Relaxed structures from a DFT study of these cases, among others:
- the reaction Al(C2H5)2* + F* + C2H6(g) → Al(C2H5)3* + HF(g) at a top Al atom (originally bonded to 2 O and 2 F) on amorphous Al2O3 with 7.2 F per nm²
- the reaction Al(C2H5)3* → Al vacancy + Al(C2H5)3(g) at a top Al atom (originally bonded to 2 O and 2 F) on amorphous Al2O3 with 7.2 F per nm²
- the reaction Al* + 3 F* → Al vacancy + AlF3(g) at a top Al atom (originally bonded to 2 O and 2 F) on amorphous Al2O3 with 7.2 F per nm²
- the reaction Al* + 3 F* + 3 C2H6(g) → Al vacancy + Al(C2H5)3(g) + 3 HF(g) at a top Al atom (originally bonded to 2 O and 2 F) on amorphous Al2O3 with 7.2 F per nm²
- gaseous Al(C2H5)3
- the reaction Al(C2H5)2* + F* + Zn(C2H5)2(g) → Al(C2H5)3* + ZnF(C2H5)(g) at a top Al atom (originally bonded to 2 O and 2 F) on amorphous Al2O3 with 7.2 F per nm²
- the reaction Al* + 3 F* + 3 Zn(C2H5)2(g) → Al vacancy + Al(C2H5)3(g) + 3 ZnF(C2H5)(g) at a top Al atom (originally bonded to 2 O and 2 F) on amorphous Al2O3 with 7.2 F per nm²
- a top Al atom (originally bonded to 2 O and 2 F) carrying 2 C2H5 (the surface has 2 F fewer) on amorphous Al2O3 with 7.2 F per nm²

They can include metastable forms and reference structures, such as a clean host or a free molecule. Learned potentials proposed many of the starting structures, and made any amorphous part.

A slab (Al36C6F5H21O53), relaxed in r2SCAN+rVV10 with the first 52 atoms held:
121
Lattice="10.3634 0 0 -0.0736 10.699 0 0 0 30" pbc="T T F"
H 0.559 4.656 6
H 9.607 0.713 6.199
H 5.632 10.403 6.731
O 0.467 5.129 6.829
O 9.748 10.666 6.761
H 9.216 6.821 7.071
O 5.081 10.394 7.52
H 5.85 3.325 7.611
H 1.074 0.032 7.696
O 8.667 6.339 7.703
O 9.895 2.857 7.856
O 7.309 9.059 7.923
O 7.394 1.112 8.008
O 5.21 2.731 8.013
O 2.407 3.369 8.13
Al 9.449 4.684 8.081
Al 1.776 5.05 8.104
O 2.843 6.349 8.106
Al 8.641 10.293 8.097
O 1.708 0.529 8.281
Al 1.059 2.227 8.485
Al 5.694 1.061 8.626
O 7.882 4.029 8.639
O 9.609 8.793 8.656
Al 8.473 2.212 8.85
Al 5.698 9.097 8.78
Al 8.071 7.672 8.858
O 3.776 9.044 9.201
Al 3.864 3.176 9.336
O 0.419 4.942 9.326
O 9.387 0.712 9.424
Al 3.141 7.388 9.432
O 4.031 1.361 9.509
O 6.329 7.542 9.528
Al 2.936 10.63 9.5
O 5.972 10.427 9.972
Al 6.879 4.149 10.114
O 0.801 2.328 10.245
O 5.134 4.168 10.174
Al 10.305 8.272 10.16
O 1.593 7.613 10.329
O 9.011 7.104 10.36
O 7.605 2.534 10.503
O 2.728 4.054 10.619
Al 0.226 0.58 10.739
O 4.096 6.629 10.674
Al 0.954 4.024 10.781
O 1.936 10.629 10.955
O 7.274 5.504 11.122
Al 5.875 6.843 11.183
O 9.971 9.604 11.252
Al 4.009 4.947 11.604
Al 5.916 10.05 11.646
Al 8.888 5.885 11.688
O 10.004 4.442 11.906
Al 1.955 7.313 12.026
Al 8.102 1.864 12.085
O 9.829 1.318 12.238
O 6.376 8.392 12.154
O 2.346 5.718 12.405
O 6.981 0.561 12.519
O 5.276 5.862 12.57
O 4.445 10.59 12.583
O 0.289 7.465 12.669
Al 2.622 10.393 12.693
Al 10.019 9.15 12.927
O 2.774 8.542 13.003
O 3.755 3.998 13.205
O 7.919 3.104 13.3
O 2.453 1.418 13.467
O 8.662 5.848 13.493
Al 0.632 1.275 13.639
O 0.87 10.237 13.571
Al 9.569 4.114 13.785
Al 5.731 0.416 13.879
Al 7.01 8.474 13.948
O 8.777 8.513 13.921
Al 2.381 5.017 14.047
Al 3.632 2.562 14.123
Al 5.179 5.865 14.284
Al 10.057 6.823 14.312
O 5.305 2.036 14.38
O 0.631 5.231 14.364
O 10.287 2.537 14.572
Al 2.817 7.979 14.708
O 6.203 9.765 14.685
Al 6.858 3.016 14.768
O 3.495 6.33 14.786
O 6.49 7.001 14.762
O 6.169 4.613 15.056
Al 7.685 5.703 15.115
F 1.113 7.711 15.125
F 2.624 3.548 15.225
O 8.664 4.252 15.437
F 3.344 9.258 15.588
H 9.256 10.585 15.658
F 9.022 6.732 15.798
O 7.672 1.94 15.905
Al 9.268 2.712 16.084
H 4.766 0.336 16.372
H 10.02 9.328 16.611
C 9.431 10.249 16.695
H 4.536 2.928 16.855
H 7.532 9.26 16.971
H 10.151 0.283 17.19
C 5.07 0.835 17.3
H 3.162 1.965 17.41
F 10.235 2.663 17.407
C 8.1 10.076 17.434
Al 7.047 1.024 17.478
C 4.243 2.107 17.525
H 8.109 4.221 18.008
H 4.776 0.101 18.065
H 6.356 4.053 18.143
H 4.396 2.502 18.532
H 8.316 9.745 18.458
C 7.305 3.831 18.645
C 7.481 2.33 18.928
H 8.484 2.166 19.337
H 7.332 4.447 19.551
H 6.799 2.057 19.748

A slab (Al36C6F5H21O53), relaxed in r2SCAN+rVV10 with the first 52 atoms held:
121
Lattice="10.3634 0 0 -0.0736 10.699 0 0 0 30" pbc="T T F"
H 0.559 4.656 6
H 9.607 0.713 6.199
H 5.632 10.403 6.731
O 0.467 5.129 6.829
O 9.748 10.666 6.761
H 9.216 6.821 7.071
O 5.081 10.394 7.52
H 5.85 3.325 7.611
H 1.074 0.032 7.696
O 8.667 6.339 7.703
O 9.895 2.857 7.856
O 7.309 9.059 7.923
O 7.394 1.112 8.008
O 5.21 2.731 8.013
O 2.407 3.369 8.13
Al 9.449 4.684 8.081
Al 1.776 5.05 8.104
O 2.843 6.349 8.106
Al 8.641 10.293 8.097
O 1.708 0.529 8.281
Al 1.059 2.227 8.485
Al 5.694 1.061 8.626
O 7.882 4.029 8.639
O 9.609 8.793 8.656
Al 8.473 2.212 8.85
Al 5.698 9.097 8.78
Al 8.071 7.672 8.858
O 3.776 9.044 9.201
Al 3.864 3.176 9.336
O 0.419 4.942 9.326
O 9.387 0.712 9.424
Al 3.141 7.388 9.432
O 4.031 1.361 9.509
O 6.329 7.542 9.528
Al 2.936 10.63 9.5
O 5.972 10.427 9.972
Al 6.879 4.149 10.114
O 0.801 2.328 10.245
O 5.134 4.168 10.174
Al 10.305 8.272 10.16
O 1.593 7.613 10.329
O 9.011 7.104 10.36
O 7.605 2.534 10.503
O 2.728 4.054 10.619
Al 0.226 0.58 10.739
O 4.096 6.629 10.674
Al 0.954 4.024 10.781
O 1.936 10.629 10.955
O 7.274 5.504 11.122
Al 5.875 6.843 11.183
O 9.971 9.604 11.252
Al 4.009 4.947 11.604
Al 5.916 10.051 11.646
Al 8.888 5.884 11.688
O 10.006 4.444 11.907
Al 1.954 7.313 12.027
Al 8.102 1.866 12.085
O 9.828 1.317 12.236
O 6.376 8.392 12.154
O 2.346 5.718 12.406
O 6.982 0.562 12.521
O 5.277 5.861 12.57
O 4.445 10.591 12.582
O 0.289 7.465 12.67
Al 2.622 10.394 12.693
Al 10.018 9.151 12.927
O 2.775 8.542 13.002
O 3.757 4 13.207
O 7.918 3.114 13.294
O 2.453 1.42 13.465
O 8.663 5.844 13.496
Al 0.631 1.277 13.636
O 0.87 10.238 13.569
Al 9.57 4.115 13.789
Al 5.732 0.416 13.879
Al 7.009 8.474 13.949
O 8.776 8.513 13.921
Al 2.381 5.018 14.05
Al 3.63 2.563 14.124
Al 5.178 5.862 14.284
Al 10.058 6.825 14.313
O 5.302 2.034 14.38
O 0.63 5.233 14.367
O 10.284 2.544 14.559
Al 2.82 7.982 14.709
O 6.195 9.761 14.685
Al 6.859 3.012 14.76
O 3.496 6.332 14.787
O 6.49 6.999 14.761
O 6.171 4.61 15.056
Al 7.686 5.701 15.11
F 1.116 7.712 15.125
F 2.625 3.549 15.226
O 8.657 4.248 15.456
F 3.347 9.264 15.585
H 9.298 10.602 15.655
F 9.021 6.732 15.797
O 7.682 1.914 15.867
Al 9.271 2.701 16.081
H 4.791 0.337 16.419
H 10.043 9.316 16.583
C 9.464 10.241 16.685
H 4.634 2.958 16.849
H 7.556 9.262 16.937
H 10.19 0.258 17.197
C 5.105 0.856 17.334
H 3.224 2.033 17.382
F 10.305 2.634 17.354
C 8.127 10.067 17.415
Al 7.086 1.023 17.467
C 4.305 2.151 17.521
H 4.799 0.151 18.121
H 8.337 9.721 18.434
H 4.44 2.556 18.526
H 8.058 3.292 18.466
C 7.617 2.362 18.862
H 6.685 2.707 19.332
H 9.509 1.505 19.539
C 8.547 1.813 19.955
H 8.111 0.934 20.437
H 8.753 2.542 20.745

A slab (Al36C6F5H21O53), relaxed in r2SCAN+rVV10 with the first 52 atoms held:
121
Lattice="10.3634 0 0 -0.0736 10.699 0 0 0 30" pbc="T T F"
H 0.559 4.656 6
H 9.607 0.713 6.199
H 5.632 10.403 6.731
O 0.467 5.129 6.829
O 9.748 10.666 6.761
H 9.216 6.821 7.071
O 5.081 10.394 7.52
H 5.85 3.325 7.611
H 1.074 0.032 7.696
O 8.667 6.339 7.703
O 9.895 2.857 7.856
O 7.309 9.059 7.923
O 7.394 1.112 8.008
O 5.21 2.731 8.013
O 2.407 3.369 8.13
Al 9.449 4.684 8.081
Al 1.776 5.05 8.104
O 2.843 6.349 8.106
Al 8.641 10.293 8.097
O 1.708 0.529 8.281
Al 1.059 2.227 8.485
Al 5.694 1.061 8.626
O 7.882 4.029 8.639
O 9.609 8.793 8.656
Al 8.473 2.212 8.85
Al 5.698 9.097 8.78
Al 8.071 7.672 8.858
O 3.776 9.044 9.201
Al 3.864 3.176 9.336
O 0.419 4.942 9.326
O 9.387 0.712 9.424
Al 3.141 7.388 9.432
O 4.031 1.361 9.509
O 6.329 7.542 9.528
Al 2.936 10.63 9.5
O 5.972 10.427 9.972
Al 6.879 4.149 10.114
O 0.801 2.328 10.245
O 5.134 4.168 10.174
Al 10.305 8.272 10.16
O 1.593 7.613 10.329
O 9.011 7.104 10.36
O 7.605 2.534 10.503
O 2.728 4.054 10.619
Al 0.226 0.58 10.739
O 4.096 6.629 10.674
Al 0.954 4.024 10.781
O 1.936 10.629 10.955
O 7.274 5.504 11.122
Al 5.875 6.843 11.183
O 9.971 9.604 11.252
Al 4.009 4.947 11.604
Al 5.936 10.024 11.63
Al 8.886 5.887 11.693
O 10.015 4.455 11.913
Al 1.944 7.329 12.035
Al 8.125 1.857 12.064
O 9.85 1.329 12.234
O 6.389 8.377 12.161
O 2.337 5.733 12.404
O 7.037 0.52 12.483
O 4.459 10.574 12.539
O 5.273 5.859 12.568
O 0.276 7.479 12.682
Al 2.636 10.412 12.688
Al 10.009 9.166 12.934
O 2.76 8.561 13.018
O 7.964 3.128 13.255
O 3.719 4.013 13.251
O 2.466 1.429 13.477
O 8.651 5.857 13.503
Al 0.651 1.293 13.634
O 0.857 10.252 13.588
Al 5.753 0.445 13.801
Al 9.572 4.122 13.797
Al 2.369 5.028 14.048
Al 6.998 8.498 13.966
O 8.771 8.548 13.955
O 5.366 2.11 14.095
Al 3.639 2.566 14.211
Al 5.156 5.892 14.279
Al 10.042 6.836 14.321
O 0.615 5.243 14.372
O 10.247 2.505 14.596
Al 6.818 3.052 14.631
Al 2.794 8.002 14.725
O 6.164 9.801 14.667
O 3.477 6.358 14.791
O 6.476 7.02 14.772
O 6.155 4.629 15.017
Al 7.666 5.707 15.122
F 1.088 7.731 15.143
F 2.555 3.584 15.25
O 8.644 4.241 15.452
F 3.314 9.269 15.63
H 4.23 0.826 15.849
O 7.519 1.934 15.816
F 9.004 6.73 15.809
Al 9.139 2.643 16.042
H 4.442 2.574 16.328
C 4.501 1.52 16.667
H 7.747 9.899 16.911
H 5.392 8.965 17.06
Al 6.463 1.302 17.295
F 9.946 2.28 17.422
H 2.47 1.564 17.544
H 7.117 4.581 17.67
C 7.066 10.193 17.723
C 3.502 1.318 17.811
C 6.035 9.075 17.935
H 5.414 4.279 17.994
H 3.517 0.277 18.14
H 6.501 8.101 18.13
C 6.421 4.153 18.406
H 7.702 10.274 18.615
H 3.768 1.937 18.671
C 6.754 2.685 18.697
H 5.386 9.285 18.79
H 7.788 2.615 19.057
H 6.488 4.795 19.289
H 6.152 2.359 19.558

A slab (Al36C6F5H21O53), relaxed in r2SCAN+rVV10 with the first 52 atoms held:
121
Lattice="10.3634 0 0 -0.0736 10.699 0 0 0 30" pbc="T T F"
H 0.559 4.656 6
H 9.607 0.713 6.199
H 5.632 10.403 6.731
O 0.467 5.129 6.829
O 9.748 10.666 6.761
H 9.216 6.821 7.071
O 5.081 10.394 7.52
H 5.85 3.325 7.611
H 1.074 0.032 7.696
O 8.667 6.339 7.703
O 9.895 2.857 7.856
O 7.309 9.059 7.923
O 7.394 1.112 8.008
O 5.21 2.731 8.013
O 2.407 3.369 8.13
Al 9.449 4.684 8.081
Al 1.776 5.05 8.104
O 2.843 6.349 8.106
Al 8.641 10.293 8.097
O 1.708 0.529 8.281
Al 1.059 2.227 8.485
Al 5.694 1.061 8.626
O 7.882 4.029 8.639
O 9.609 8.793 8.656
Al 8.473 2.212 8.85
Al 5.698 9.097 8.78
Al 8.071 7.672 8.858
O 3.776 9.044 9.201
Al 3.864 3.176 9.336
O 0.419 4.942 9.326
O 9.387 0.712 9.424
Al 3.141 7.388 9.432
O 4.031 1.361 9.509
O 6.329 7.542 9.528
Al 2.936 10.63 9.5
O 5.972 10.427 9.972
Al 6.879 4.149 10.114
O 0.801 2.328 10.245
O 5.134 4.168 10.174
Al 10.305 8.272 10.16
O 1.593 7.613 10.329
O 9.011 7.104 10.36
O 7.605 2.534 10.503
O 2.728 4.054 10.619
Al 0.226 0.58 10.739
O 4.096 6.629 10.674
Al 0.954 4.024 10.781
O 1.936 10.629 10.955
O 7.274 5.504 11.122
Al 5.875 6.843 11.183
O 9.971 9.604 11.252
Al 4.009 4.947 11.604
Al 5.919 10.048 11.643
Al 8.887 5.886 11.687
O 10.008 4.449 11.906
Al 1.955 7.317 12.027
Al 8.111 1.865 12.079
O 9.835 1.321 12.236
O 6.374 8.393 12.159
O 2.348 5.722 12.405
O 6.999 0.553 12.508
O 5.276 5.86 12.568
O 4.453 10.594 12.579
O 0.29 7.472 12.673
Al 2.628 10.408 12.692
Al 10.02 9.158 12.929
O 2.773 8.552 12.998
O 3.748 3.998 13.234
O 7.936 3.116 13.285
O 2.456 1.436 13.46
O 8.658 5.853 13.494
Al 0.64 1.286 13.635
O 0.871 10.246 13.575
Al 9.571 4.122 13.785
Al 5.748 0.434 13.859
O 8.775 8.521 13.923
Al 2.378 5.023 14.049
Al 7.005 8.489 13.953
Al 3.631 2.561 14.188
O 5.34 2.06 14.336
Al 5.168 5.872 14.28
Al 10.052 6.833 14.311
O 0.623 5.243 14.364
O 10.283 2.542 14.57
Al 6.866 3.034 14.74
Al 2.809 7.993 14.702
O 6.201 9.787 14.691
O 3.489 6.348 14.786
O 6.481 7.013 14.761
O 6.165 4.623 15.044
Al 7.677 5.711 15.106
F 1.107 7.724 15.128
F 2.598 3.589 15.247
O 8.645 4.249 15.443
F 3.332 9.284 15.572
H 9.221 10.576 15.654
F 9.013 6.736 15.798
H 3.592 1.111 15.873
O 7.655 1.932 15.876
Al 9.255 2.702 16.073
H 10.001 9.345 16.626
C 9.418 10.27 16.696
H 4.124 2.54 16.838
C 3.884 1.472 16.883
H 7.538 9.278 17.058
H 4.814 10.283 17.104
H 10.152 0.314 17.156
C 5.036 0.617 17.426
Al 6.997 1.035 17.437
F 10.229 2.666 17.394
H 2.953 1.392 17.452
C 8.104 10.123 17.471
H 6.834 4.25 17.694
H 4.897 0.584 18.519
H 8.343 9.844 18.504
H 5.473 3.57 18.566
C 6.552 3.743 18.627
C 7.328 2.433 18.823
H 8.389 2.657 18.981
H 6.711 4.471 19.43
H 7.005 1.983 19.773

A slab (Al36C6F5H21O53), relaxed in r2SCAN+rVV10 with the first 52 atoms held:
121
Lattice="10.3634 0 0 -0.0736 10.699 0 0 0 30" pbc="T T F"
H 0.559 4.656 6
H 9.607 0.713 6.199
H 5.632 10.403 6.731
O 0.467 5.129 6.829
O 9.748 10.666 6.761
H 9.216 6.821 7.071
O 5.081 10.394 7.52
H 5.85 3.325 7.611
H 1.074 0.032 7.696
O 8.667 6.339 7.703
O 9.895 2.857 7.856
O 7.309 9.059 7.923
O 7.394 1.112 8.008
O 5.21 2.731 8.013
O 2.407 3.369 8.13
Al 9.449 4.684 8.081
Al 1.776 5.05 8.104
O 2.843 6.349 8.106
Al 8.641 10.293 8.097
O 1.708 0.529 8.281
Al 1.059 2.227 8.485
Al 5.694 1.061 8.626
O 7.882 4.029 8.639
O 9.609 8.793 8.656
Al 8.473 2.212 8.85
Al 5.698 9.097 8.78
Al 8.071 7.672 8.858
O 3.776 9.044 9.201
Al 3.864 3.176 9.336
O 0.419 4.942 9.326
O 9.387 0.712 9.424
Al 3.141 7.388 9.432
O 4.031 1.361 9.509
O 6.329 7.542 9.528
Al 2.936 10.63 9.5
O 5.972 10.427 9.972
Al 6.879 4.149 10.114
O 0.801 2.328 10.245
O 5.134 4.168 10.174
Al 10.305 8.272 10.16
O 1.593 7.613 10.329
O 9.011 7.104 10.36
O 7.605 2.534 10.503
O 2.728 4.054 10.619
Al 0.226 0.58 10.739
O 4.096 6.629 10.674
Al 0.954 4.024 10.781
O 1.936 10.629 10.955
O 7.274 5.504 11.122
Al 5.875 6.843 11.183
O 9.971 9.604 11.252
Al 4.009 4.947 11.604
Al 8.884 5.904 11.7
Al 5.898 10.101 11.665
O 10.052 4.509 11.954
Al 1.986 7.237 12.04
Al 8.077 1.883 12.09
O 9.787 1.334 12.206
O 6.407 8.45 12.179
O 6.996 0.547 12.579
O 2.461 5.64 12.569
O 5.202 6.005 12.637
O 4.581 3.563 12.677
O 0.309 7.466 12.684
Al 2.64 10.446 12.675
O 4.48 10.585 12.667
O 2.72 8.58 12.94
Al 10.094 9.184 12.922
O 7.691 3.251 13.106
O 2.395 1.514 13.214
O 8.599 5.909 13.495
Al 0.631 1.374 13.551
O 0.87 10.322 13.592
Al 6.056 3.45 13.73
Al 3.596 2.64 13.834
Al 9.569 4.261 13.848
Al 7.066 8.53 13.925
O 8.834 8.575 13.945
Al 5.807 0.478 13.992
Al 2.219 5.268 14.32
O 5.184 2.012 14.44
Al 5.087 6.175 14.354
Al 9.916 6.984 14.358
O 10.223 2.63 14.458
O 0.498 5.443 14.502
Al 2.697 8.253 14.7
O 2.841 3.792 14.812
O 6.518 7.117 14.776
O 6.242 9.774 14.836
O 6.004 4.751 14.907
O 3.402 6.629 14.853
Al 7.577 5.669 15.134
F 7.815 1.466 15.178
F 1.015 7.941 15.157
F 3.235 9.706 15.285
O 8.555 4.221 15.428
Al 8.968 2.561 15.79
F 8.906 6.732 15.821
H 8.854 10.227 16.545
H 4.604 7.789 16.619
H 4.509 0.865 16.769
Al 6.31 9.737 16.816
H 6.044 1.606 17.125
H 8.623 8.605 17.143
H 6.911 6.617 17.248
C 8.248 9.629 17.24
C 5.438 0.715 17.335
F 9.564 2.163 17.262
C 5.293 8.107 17.414
C 6.078 6.891 17.917
H 5.469 5.993 18.067
H 4.62 8.422 18.222
C 8.519 10.108 18.678
H 8.314 0.456 18.809
C 5.078 0.706 18.832
H 6.569 7.107 18.868
H 9.572 10.024 18.962
H 4.58 1.627 19.149
H 4.331 10.581 19.077
H 7.945 9.527 19.407
H 5.964 0.588 19.461

A slab (Al36C6F5H21O53), relaxed in r2SCAN+rVV10 with the first 52 atoms held:
121
Lattice="10.3634 0 0 -0.0736 10.699 0 0 0 30" pbc="T T F"
H 0.559 4.656 6
H 9.607 0.713 6.199
H 5.632 10.403 6.731
O 0.467 5.129 6.829
O 9.748 10.666 6.761
H 9.216 6.821 7.071
O 5.081 10.394 7.52
H 5.85 3.325 7.611
H 1.074 0.032 7.696
O 8.667 6.339 7.703
O 9.895 2.857 7.856
O 7.309 9.059 7.923
O 7.394 1.112 8.008
O 5.21 2.731 8.013
O 2.407 3.369 8.13
Al 9.449 4.684 8.081
Al 1.776 5.05 8.104
O 2.843 6.349 8.106
Al 8.641 10.293 8.097
O 1.708 0.529 8.281
Al 1.059 2.227 8.485
Al 5.694 1.061 8.626
O 7.882 4.029 8.639
O 9.609 8.793 8.656
Al 8.473 2.212 8.85
Al 5.698 9.097 8.78
Al 8.071 7.672 8.858
O 3.776 9.044 9.201
Al 3.864 3.176 9.336
O 0.419 4.942 9.326
O 9.387 0.712 9.424
Al 3.141 7.388 9.432
O 4.031 1.361 9.509
O 6.329 7.542 9.528
Al 2.936 10.63 9.5
O 5.972 10.427 9.972
Al 6.879 4.149 10.114
O 0.801 2.328 10.245
O 5.134 4.168 10.174
Al 10.305 8.272 10.16
O 1.593 7.613 10.329
O 9.011 7.104 10.36
O 7.605 2.534 10.503
O 2.728 4.054 10.619
Al 0.226 0.58 10.739
O 4.096 6.629 10.674
Al 0.954 4.024 10.781
O 1.936 10.629 10.955
O 7.274 5.504 11.122
Al 5.875 6.843 11.183
O 9.971 9.604 11.252
Al 4.009 4.947 11.604
Al 8.892 5.884 11.687
Al 5.86 10.148 11.709
O 10.023 4.458 11.905
Al 1.959 7.285 12.025
Al 8.132 1.86 12.052
O 9.847 1.331 12.223
O 6.368 8.437 12.172
O 2.341 5.691 12.425
O 4.368 10.568 12.432
O 7.101 0.512 12.644
O 5.27 5.872 12.572
O 0.28 7.422 12.669
Al 2.659 10.371 12.65
Al 10.037 9.123 12.922
O 2.734 8.509 13.036
O 7.936 3.211 13.145
O 3.777 3.959 13.156
O 2.445 1.4 13.408
O 8.672 5.811 13.521
Al 0.665 1.259 13.592
O 0.846 10.22 13.602
Al 9.571 4.093 13.747
Al 7.039 8.442 13.87
O 8.797 8.489 13.932
Al 3.715 2.465 13.989
Al 2.4 4.938 14.047
O 5.387 2.037 14.316
Al 5.153 5.906 14.28
Al 10.07 6.779 14.318
Al 6.487 0.626 14.38
O 0.629 5.163 14.388
O 10.282 2.499 14.542
Al 6.87 3.146 14.595
O 6.51 7.002 14.694
Al 2.784 7.943 14.725
O 3.466 6.291 14.791
O 6.337 9.691 14.877
O 6.115 4.649 15.056
Al 7.658 5.688 15.125
F 2.717 3.442 15.179
F 1.08 7.676 15.156
O 7.646 1.644 15.295
O 8.49 4.082 15.423
F 3.384 9.151 15.658
F 9.029 6.621 15.819
Al 9.112 2.457 15.899
H 8.894 9.798 16.287
H 4.705 0.796 16.426
Al 6.383 9.552 16.84
H 4.957 7.328 16.903
C 8.32 9.868 17.227
C 5.229 0.375 17.301
F 9.73 2.259 17.398
H 6.618 7.045 17.403
C 5.779 7.76 17.487
H 8.508 0.208 17.557
H 6.6 2.054 17.642
H 4.333 10.599 17.851
H 8.88 7.908 18.041
C 5.797 1.514 18.155
C 8.979 8.969 18.283
H 5.042 2.253 18.446
H 10.047 9.174 18.412
C 5.353 7.832 18.962
H 6.242 1.133 19.078
H 4.471 8.466 19.083
H 8.515 9.11 19.263
H 5.109 6.855 19.388
H 6.142 8.263 19.586

A slab (Al36C6F5H21O53), relaxed in r2SCAN+rVV10 with the first 52 atoms held:
121
Lattice="10.3634 0 0 -0.0736 10.699 0 0 0 30" pbc="T T F"
H 0.559 4.656 6
H 9.607 0.713 6.199
H 5.632 10.403 6.731
O 0.467 5.129 6.829
O 9.748 10.666 6.761
H 9.216 6.821 7.071
O 5.081 10.394 7.52
H 5.85 3.325 7.611
H 1.074 0.032 7.696
O 8.667 6.339 7.703
O 9.895 2.857 7.856
O 7.309 9.059 7.923
O 7.394 1.112 8.008
O 5.21 2.731 8.013
O 2.407 3.369 8.13
Al 9.449 4.684 8.081
Al 1.776 5.05 8.104
O 2.843 6.349 8.106
Al 8.641 10.293 8.097
O 1.708 0.529 8.281
Al 1.059 2.227 8.485
Al 5.694 1.061 8.626
O 7.882 4.029 8.639
O 9.609 8.793 8.656
Al 8.473 2.212 8.85
Al 5.698 9.097 8.78
Al 8.071 7.672 8.858
O 3.776 9.044 9.201
Al 3.864 3.176 9.336
O 0.419 4.942 9.326
O 9.387 0.712 9.424
Al 3.141 7.388 9.432
O 4.031 1.361 9.509
O 6.329 7.542 9.528
Al 2.936 10.63 9.5
O 5.972 10.427 9.972
Al 6.879 4.149 10.114
O 0.801 2.328 10.245
O 5.134 4.168 10.174
Al 10.305 8.272 10.16
O 1.593 7.613 10.329
O 9.011 7.104 10.36
O 7.605 2.534 10.503
O 2.728 4.054 10.619
Al 0.226 0.58 10.739
O 4.096 6.629 10.674
Al 0.954 4.024 10.781
O 1.936 10.629 10.955
O 7.274 5.504 11.122
Al 5.875 6.843 11.183
O 9.971 9.604 11.252
Al 4.009 4.947 11.604
Al 8.893 5.913 11.687
Al 5.953 10.149 11.661
O 10.041 4.51 11.96
Al 8.054 1.828 12.095
Al 1.972 7.253 12.071
O 9.797 1.361 12.208
O 6.393 8.44 12.172
O 4.416 10.533 12.493
O 7.055 0.482 12.579
O 2.451 5.638 12.562
O 5.212 5.998 12.624
O 4.605 3.547 12.71
O 0.254 7.449 12.652
Al 2.573 10.398 12.693
Al 10.086 9.183 12.915
O 2.665 8.561 13.033
O 2.374 1.524 13.213
O 7.708 3.171 13.183
O 8.571 5.937 13.483
Al 0.611 1.392 13.562
O 0.837 10.337 13.582
Al 3.543 2.68 13.822
Al 6.06 3.318 13.789
Al 9.549 4.242 13.825
Al 7.093 8.464 13.826
O 8.821 8.604 13.961
Al 5.08 0.196 14.138
Al 2.214 5.316 14.317
Al 5.068 6.135 14.327
Al 9.926 6.995 14.358
O 5.081 1.897 14.478
O 10.282 2.68 14.496
O 0.485 5.459 14.503
F 6.263 9.789 14.68
O 2.847 3.842 14.832
O 3.426 6.641 14.828
O 6.465 7.152 14.802
O 6.02 4.726 14.888
Al 2.789 8.36 14.902
O 3.577 10.077 14.89
Al 7.58 5.674 15.064
F 0.965 7.997 15.085
O 8.58 4.275 15.424
F 8.851 6.79 15.814
F 8.189 1.457 15.866
H 0.737 0.081 16.006
Al 9.235 2.756 15.998
H 1.449 1.536 16.711
Al 3.116 10.393 16.653
C 1.384 0.445 16.816
H 4.473 6.707 17.087
H 2.193 7.517 17.081
C 2.971 8.288 17.071
H 5.161 8.309 17.348
H 5.604 10.655 17.293
H 4.824 1.466 17.359
F 9.968 2.922 17.468
C 4.733 0.405 17.626
C 4.3 7.673 17.561
H 2.57 8.895 17.911
C 0.707 0.113 18.159
H 10.098 0.598 18.26
H 0.476 9.735 18.268
H 4.285 7.495 18.638
H 1.312 0.441 19.007
C 4.626 0.285 19.155
H 3.732 0.786 19.534
H 4.496 9.941 19.478
H 5.483 0.731 19.666
